Relaxed structures from a DFT study of interstitial Li at the In core of the Lomer edge dislocation in InP (F-43m)

They can include metastable forms and reference structures, such as a clean host or a free molecule. Learned potentials proposed many of the starting structures, and made any amorphous part.

Carriers that the clean core traps (280 In and 280 P atoms, charge +2), relaxed in r2SCAN:
560
Lattice="20.6708 -20.9767 -2.0937 20.6722 20.9767 2.0832 0 0 16.707" pbc="T T T"
In 20.699 -18.76 -0.004
P 22.856 -17.254 -0.006
P 18.726 -17.207 -0.005
In 21.262 -12.77 -0.005
In 25.398 -12.799 -0.008
In 17.212 -12.651 -0.003
In 13.133 -12.453 -0.003
P 23.347 -11.261 -0.007
P 27.553 -11.342 -0.007
P 19.281 -11.199 -0.005
P 11.022 -11.1 -0.001
P 15.234 -11.104 -0.001
In 8.94 -6.944 0.007
In 13.103 -6.943 0.006
In 17.2 -6.839 -0.003
In 21.21 -6.744 -0.005
In 25.362 -6.734 -0.007
In 29.584 -6.647 -0.008
In 33.803 -6.648 -0.008
P 11.021 -5.569 0.025
P 6.934 -5.443 0.013
P 15.11 -5.442 0.011
P 19.129 -5.229 -0.002
P 23.24 -5.224 -0.005
P 27.416 -5.173 -0.007
P 35.971 -5.174 -0.009
P 31.694 -5.058 -0.008
In 1.555 -0.764 0.003
In 5.701 -0.84 0.013
In 16.342 -0.839 0.01
In 20.489 -0.764 -0.002
In 24.693 -0.734 -0.006
In 38.694 -0.735 -0.009
In 28.972 -0.647 -0.007
In 34.417 -0.646 -0.009
In 9.656 -1.165 0.067
In 12.387 -1.164 0.066
P 20.226 -20.206 2.083
In 23.12 -15.778 2.082
In 19.002 -15.743 2.083
P 25.278 -14.307 2.082
P 21.108 -14.246 2.083
P 17.118 -14.082 2.085
In 19.3 -9.755 2.084
In 23.368 -9.76 2.082
In 27.55 -9.791 2.081
In 11.022 -9.703 2.088
In 15.226 -9.704 2.087
P 8.918 -8.337 2.094
P 13.125 -8.337 2.093
P 17.271 -8.253 2.086
P 25.452 -8.253 2.081
P 21.316 -8.22 2.083
P 29.622 -8.202 2.081
In 11.021 -4.131 2.096
In 7.049 -4.012 2.095
In 14.993 -4.011 2.093
In 18.911 -3.766 2.086
In 23.024 -3.739 2.083
In 27.267 -3.66 2.081
In 36.12 -3.662 2.08
In 31.694 -3.508 2.08
P 9.07 -2.585 2.094
P 12.972 -2.584 2.093
P 5.246 -2.278 2.092
P 16.797 -2.277 2.089
P 20.887 -2.218 2.084
P 25.05 -2.205 2.082
P 38.336 -2.205 2.079
P 29.367 -2.114 2.081
P 34.021 -2.114 2.079
In 8.504 2.033 2.101
In 13.54 2.034 2.1
In 4.206 2.192 2.092
In 17.838 2.192 2.088
In 22.017 2.217 2.084
In 26.107 2.25 2.082
In 37.282 2.252 2.079
In 29.919 2.759 2.081
In 33.47 2.759 2.081
P 11.022 3.22 2.088
P 6.457 3.62 2.088
P 15.587 3.62 2.086
P 19.859 3.723 2.084
P 23.99 3.768 2.083
P 27.812 4.071 2.081
P 35.577 4.073 2.079
P 31.694 4.473 2.08
In 8.944 8.024 2.088
In 13.1 8.024 2.087
In 17.318 8.177 2.083
In 21.454 8.205 2.083
In 25.504 8.324 2.083
In 29.584 8.523 2.082
P 11.022 9.614 2.086
P 15.163 9.634 2.085
P 19.369 9.714 2.083
P 23.435 9.777 2.081
P 27.482 9.872 2.085
In 25.515 14.137 2.083
In 17.355 14.241 2.085
In 21.506 14.232 2.084
P 23.587 15.747 2.085
P 19.476 15.752 2.084
In 20.699 -18.76 4.17
P 22.856 -17.253 4.171
P 18.727 -17.208 4.171
In 21.263 -12.771 4.171
In 25.398 -12.799 4.171
In 17.212 -12.651 4.173
In 13.134 -12.454 4.173
P 23.348 -11.261 4.171
P 27.553 -11.342 4.17
P 19.282 -11.2 4.172
P 11.022 -11.104 4.174
P 15.235 -11.105 4.173
In 8.945 -6.924 4.175
In 13.098 -6.924 4.173
In 17.195 -6.832 4.173
In 21.209 -6.743 4.171
In 25.362 -6.734 4.17
In 29.584 -6.647 4.169
In 33.803 -6.648 4.168
P 11.021 -5.546 4.174
P 6.932 -5.436 4.175
P 15.111 -5.435 4.173
P 19.13 -5.229 4.172
P 23.24 -5.224 4.171
P 27.417 -5.173 4.17
P 35.97 -5.174 4.168
P 31.694 -5.058 4.169
In 9.652 -1.216 4.174
In 12.391 -1.214 4.174
In 1.558 -0.764 4.176
In 5.714 -0.836 4.175
In 16.329 -0.835 4.173
In 20.485 -0.763 4.171
In 24.692 -0.734 4.171
In 38.695 -0.734 4.167
In 28.972 -0.646 4.169
In 34.417 -0.646 4.168
P 7.934 0.62 4.175
P 14.11 0.621 4.173
P 3.747 0.742 4.176
P 18.297 0.743 4.172
P 22.489 0.771 4.171
P 26.704 0.83 4.17
P 36.685 0.831 4.167
P 30.579 1.378 4.169
P 32.811 1.378 4.169
In 11.022 4.826 4.174
In 6.653 5.119 4.175
In 15.392 5.119 4.173
In 19.595 5.199 4.172
In 23.714 5.232 4.171
In 27.698 5.504 4.169
In 35.691 5.505 4.168
In 31.694 5.824 4.169
P 8.919 6.453 4.174
P 13.125 6.452 4.173
P 17.438 6.67 4.173
P 21.608 6.73 4.171
P 25.599 6.893 4.17
P 29.589 7.134 4.169
P 33.799 7.134 4.168
In 11.022 11.178 4.174
In 15.166 11.185 4.173
In 19.348 11.216 4.172
In 23.416 11.22 4.17
In 27.49 11.272 4.173
P 17.264 12.722 4.173
P 25.444 12.722 4.172
P 13.094 12.774 4.174
P 21.4 12.756 4.172
In 19.691 17.237 4.173
In 23.804 17.21 4.173
P 21.828 18.758 4.172
In 8.504 2.033 6.248
In 13.54 2.034 6.247
P 20.225 -20.204 6.259
In 23.121 -15.776 6.257
In 19.003 -15.743 6.26
P 25.281 -14.31 6.26
P 21.108 -14.245 6.26
P 17.118 -14.082 6.261
In 19.3 -9.755 6.261
In 23.368 -9.759 6.259
In 27.55 -9.791 6.258
In 11.022 -9.703 6.259
In 15.226 -9.704 6.258
P 8.918 -8.337 6.255
P 13.125 -8.336 6.253
P 17.272 -8.254 6.259
P 25.452 -8.253 6.258
P 21.316 -8.22 6.259
P 29.622 -8.201 6.257
In 11.021 -4.131 6.252
In 7.049 -4.012 6.255
In 14.994 -4.011 6.253
In 18.911 -3.766 6.257
In 23.024 -3.739 6.258
In 27.267 -3.66 6.258
In 36.12 -3.662 6.256
In 31.694 -3.508 6.257
P 9.07 -2.585 6.254
P 12.972 -2.584 6.254
P 5.245 -2.278 6.259
P 16.797 -2.277 6.256
P 20.887 -2.218 6.259
P 25.05 -2.205 6.259
P 38.336 -2.205 6.255
P 29.367 -2.114 6.258
P 34.021 -2.114 6.256
In 4.206 2.192 6.26
In 17.838 2.192 6.256
In 22.016 2.216 6.258
In 26.107 2.25 6.259
In 37.282 2.251 6.255
In 29.919 2.758 6.257
In 33.47 2.759 6.257
P 11.022 3.22 6.259
P 6.457 3.62 6.262
P 15.587 3.62 6.26
P 19.859 3.723 6.26
P 23.989 3.768 6.26
P 27.812 4.071 6.258
P 35.577 4.073 6.256
P 31.694 4.473 6.257
In 8.944 8.024 6.261
In 13.1 8.024 6.26
In 17.318 8.177 6.262
In 21.454 8.205 6.259
In 25.504 8.324 6.258
In 29.583 8.522 6.257
P 11.022 9.614 6.262
P 15.162 9.634 6.261
P 19.369 9.714 6.261
P 23.434 9.776 6.259
P 27.481 9.871 6.258
In 25.52 14.143 6.259
In 17.354 14.242 6.261
In 21.507 14.233 6.26
P 23.585 15.747 6.259
P 19.475 15.752 6.26
In 20.7 -18.76 8.346
P 22.859 -17.252 8.347
P 18.728 -17.207 8.348
In 21.263 -12.771 8.349
In 25.398 -12.799 8.347
In 17.212 -12.652 8.348
In 13.133 -12.453 8.349
P 23.348 -11.261 8.348
P 27.554 -11.343 8.346
P 19.282 -11.199 8.35
P 11.022 -11.1 8.348
P 15.234 -11.104 8.346
In 8.94 -6.944 8.342
In 13.103 -6.943 8.34
In 17.2 -6.839 8.348
In 21.209 -6.743 8.347
In 25.362 -6.734 8.346
In 29.584 -6.647 8.346
In 33.803 -6.648 8.345
P 11.021 -5.569 8.323
P 6.934 -5.443 8.337
P 15.11 -5.442 8.334
P 19.129 -5.229 8.345
P 23.24 -5.224 8.347
P 27.417 -5.173 8.346
P 35.97 -5.174 8.345
P 31.694 -5.058 8.345
In 9.656 -1.165 8.281
In 12.387 -1.164 8.281
In 1.555 -0.764 8.35
In 5.701 -0.84 8.338
In 16.342 -0.839 8.335
In 20.489 -0.763 8.345
In 24.693 -0.734 8.347
In 38.694 -0.735 8.343
In 28.972 -0.646 8.346
In 34.417 -0.646 8.344
P 7.917 0.631 8.34
P 14.127 0.631 8.338
P 18.299 0.746 8.346
P 22.49 0.772 8.347
P 26.704 0.83 8.347
P 36.685 0.831 8.344
P 30.579 1.378 8.346
P 32.811 1.378 8.346
In 11.022 4.833 8.335
In 15.387 5.114 8.348
In 19.595 5.2 8.347
In 23.713 5.232 8.348
In 27.697 5.504 8.346
In 35.692 5.505 8.345
In 31.694 5.824 8.345
P 8.919 6.454 8.35
P 13.125 6.454 8.349
P 21.608 6.73 8.348
P 25.598 6.893 8.347
P 29.589 7.134 8.346
P 33.799 7.134 8.345
In 11.022 11.179 8.35
In 15.166 11.185 8.349
In 19.349 11.216 8.349
In 23.416 11.22 8.348
In 27.49 11.272 8.344
P 17.264 12.722 8.35
P 25.444 12.722 8.345
P 21.4 12.756 8.348
In 19.691 17.237 8.348
In 23.804 17.21 8.345
P 21.828 18.758 8.347
P 3.744 0.745 8.35
In 6.657 5.114 8.351
P 17.434 6.666 8.351
P 13.094 12.775 8.35
P 9.113 -2.637 10.337
P 12.93 -2.638 10.336
P 20.221 -20.201 10.437
In 23.123 -15.778 10.436
In 19.003 -15.743 10.437
P 25.283 -14.31 10.435
P 21.11 -14.247 10.437
P 17.118 -14.081 10.438
In 19.3 -9.755 10.438
In 23.367 -9.759 10.435
In 27.55 -9.791 10.435
In 11.022 -9.707 10.438
In 15.229 -9.709 10.435
P 8.917 -8.34 10.432
P 13.127 -8.34 10.43
P 17.27 -8.252 10.439
P 25.452 -8.253 10.435
P 21.315 -8.219 10.436
P 29.622 -8.201 10.434
In 11.021 -4.244 10.441
In 7.023 -4.044 10.423
In 15.02 -4.043 10.421
In 18.913 -3.772 10.434
In 23.024 -3.741 10.435
In 27.266 -3.661 10.434
In 36.121 -3.662 10.433
In 31.694 -3.508 10.434
P 5.254 -2.277 10.433
P 16.79 -2.276 10.43
P 20.883 -2.219 10.434
P 25.049 -2.205 10.435
P 38.338 -2.205 10.432
P 29.366 -2.114 10.435
P 34.022 -2.114 10.433
In 8.529 2.035 10.4
In 13.515 2.034 10.398
In 4.213 2.198 10.427
In 17.831 2.199 10.423
In 22.015 2.217 10.434
In 26.106 2.25 10.435
In 37.283 2.252 10.432
In 29.919 2.759 10.434
In 33.47 2.759 10.434
P 11.022 3.231 10.431
P 6.473 3.613 10.443
P 15.571 3.613 10.441
P 19.856 3.724 10.436
P 23.988 3.768 10.436
P 27.811 4.072 10.435
P 35.577 4.073 10.433
P 31.694 4.473 10.434
In 8.946 8.025 10.438
In 13.099 8.024 10.437
In 17.317 8.177 10.438
In 21.454 8.204 10.437
In 25.504 8.324 10.434
In 29.583 8.523 10.434
P 11.022 9.615 10.439
P 15.162 9.633 10.438
P 19.368 9.714 10.438
P 23.434 9.776 10.437
P 27.482 9.872 10.432
In 25.516 14.137 10.434
In 17.354 14.241 10.438
In 21.506 14.233 10.436
P 23.587 15.747 10.433
P 19.476 15.752 10.436
In 20.7 -18.76 12.527
P 22.859 -17.252 12.526
P 18.728 -17.207 12.525
In 21.263 -12.772 12.525
In 25.398 -12.799 12.524
In 17.211 -12.651 12.526
In 13.134 -12.454 12.527
P 23.348 -11.261 12.524
P 27.554 -11.343 12.523
P 19.282 -11.2 12.526
P 11.022 -11.102 12.527
P 15.234 -11.102 12.526
In 8.922 -6.964 12.528
In 13.122 -6.963 12.527
In 17.197 -6.834 12.526
In 21.209 -6.744 12.525
In 25.361 -6.734 12.523
In 29.584 -6.647 12.523
In 33.803 -6.648 12.522
P 11.022 -5.606 12.527
P 6.94 -5.43 12.528
P 15.104 -5.43 12.526
P 19.127 -5.227 12.525
P 23.238 -5.224 12.524
P 27.416 -5.173 12.523
P 35.971 -5.174 12.521
P 31.694 -5.058 12.522
In 9.088 -1.523 12.528
In 12.961 -1.525 12.527
In 1.542 -0.77 12.53
In 5.631 -0.839 12.529
In 16.413 -0.838 12.526
In 20.502 -0.77 12.525
In 24.695 -0.734 12.524
In 38.692 -0.735 12.52
In 28.973 -0.647 12.523
In 34.416 -0.646 12.521
P 7.941 0.658 12.528
P 14.104 0.659 12.527
P 3.721 0.772 12.529
P 18.323 0.773 12.525
P 22.493 0.776 12.525
P 26.705 0.83 12.524
P 36.684 0.832 12.52
P 30.579 1.378 12.523
P 32.811 1.379 12.522
In 11.022 4.833 12.527
In 6.66 5.118 12.528
In 15.385 5.118 12.527
In 19.592 5.198 12.525
In 23.713 5.233 12.525
In 27.697 5.505 12.523
In 35.691 5.506 12.521
In 31.695 5.824 12.522
P 8.921 6.455 12.528
P 13.123 6.455 12.527
P 17.433 6.666 12.526
P 21.606 6.729 12.525
P 25.598 6.894 12.523
P 29.589 7.135 12.522
P 33.799 7.135 12.521
In 11.022 11.179 12.528
In 15.166 11.185 12.526
In 19.349 11.216 12.526
In 23.416 11.221 12.525
In 27.487 11.267 12.52
P 17.264 12.722 12.526
P 25.446 12.724 12.525
P 13.094 12.775 12.527
P 21.401 12.757 12.525
In 19.692 17.235 12.525
In 23.802 17.204 12.521
P 21.832 18.758 12.522
P 20.225 -20.204 14.614
In 23.121 -15.777 14.615
In 19.002 -15.743 14.614
P 25.281 -14.31 14.611
P 21.108 -14.246 14.613
P 17.117 -14.081 14.615
In 19.3 -9.755 14.613
In 23.367 -9.759 14.612
In 27.55 -9.791 14.612
In 11.022 -9.707 14.616
In 15.229 -9.709 14.618
P 8.917 -8.341 14.624
P 13.127 -8.34 14.623
P 17.27 -8.252 14.613
P 25.452 -8.253 14.612
P 21.315 -8.219 14.613
P 29.621 -8.201 14.611
In 11.022 -4.244 14.614
In 7.023 -4.044 14.634
In 15.02 -4.043 14.632
In 18.913 -3.772 14.617
In 23.024 -3.741 14.613
In 27.266 -3.661 14.612
In 36.121 -3.662 14.61
In 31.694 -3.508 14.611
P 5.253 -2.277 14.625
P 16.79 -2.277 14.622
P 20.883 -2.219 14.616
P 25.048 -2.205 14.613
P 38.338 -2.206 14.609
P 29.366 -2.114 14.612
P 34.022 -2.114 14.61
In 4.213 2.198 14.632
In 17.831 2.198 14.628
In 22.015 2.217 14.615
In 26.106 2.251 14.613
In 37.283 2.252 14.609
In 29.919 2.759 14.611
In 33.47 2.76 14.611
P 11.022 3.232 14.624
P 6.473 3.613 14.613
P 15.571 3.613 14.612
P 19.856 3.724 14.615
P 23.988 3.768 14.613
P 27.812 4.072 14.611
P 35.577 4.073 14.61
P 31.694 4.473 14.611
In 8.945 8.025 14.618
In 13.099 8.024 14.617
In 17.317 8.177 14.614
In 21.453 8.204 14.613
In 25.505 8.324 14.612
In 29.583 8.522 14.611
P 11.022 9.615 14.616
P 15.162 9.633 14.615
P 19.368 9.714 14.614
P 23.434 9.775 14.612
P 27.482 9.873 14.612
In 25.519 14.142 14.612
In 17.355 14.241 14.615
In 21.507 14.232 14.613
P 23.588 15.749 14.613
P 19.478 15.752 14.614
P 9.113 -2.638 14.718
P 12.93 -2.637 14.717
In 8.529 2.035 14.657
In 13.515 2.034 14.655
P 7.917 0.631 16.717
P 14.127 0.631 16.715
P 3.744 0.745 16.709
P 18.3 0.746 16.705
P 22.49 0.772 16.702
P 26.704 0.83 16.701
P 36.685 0.831 16.697
P 30.579 1.378 16.699
P 32.811 1.378 16.699
In 11.022 4.834 16.719
In 6.657 5.114 16.706
In 15.388 5.114 16.705
In 19.595 5.2 16.704
In 23.714 5.233 16.702
In 27.698 5.504 16.7
In 35.691 5.505 16.698
In 31.695 5.824 16.699
P 8.919 6.454 16.706
P 13.125 6.454 16.705
P 17.434 6.666 16.701
P 21.608 6.73 16.702
P 25.599 6.894 16.701
P 29.589 7.135 16.7
P 33.799 7.135 16.699
In 11.022 11.179 16.705
In 15.166 11.185 16.703
In 19.349 11.216 16.702
In 23.416 11.221 16.7
In 27.487 11.267 16.703
P 17.264 12.722 16.703
P 25.446 12.724 16.699
P 13.094 12.775 16.704
P 21.401 12.757 16.702
In 19.692 17.235 16.703
In 23.802 17.204 16.704
P 21.832 18.758 16.704
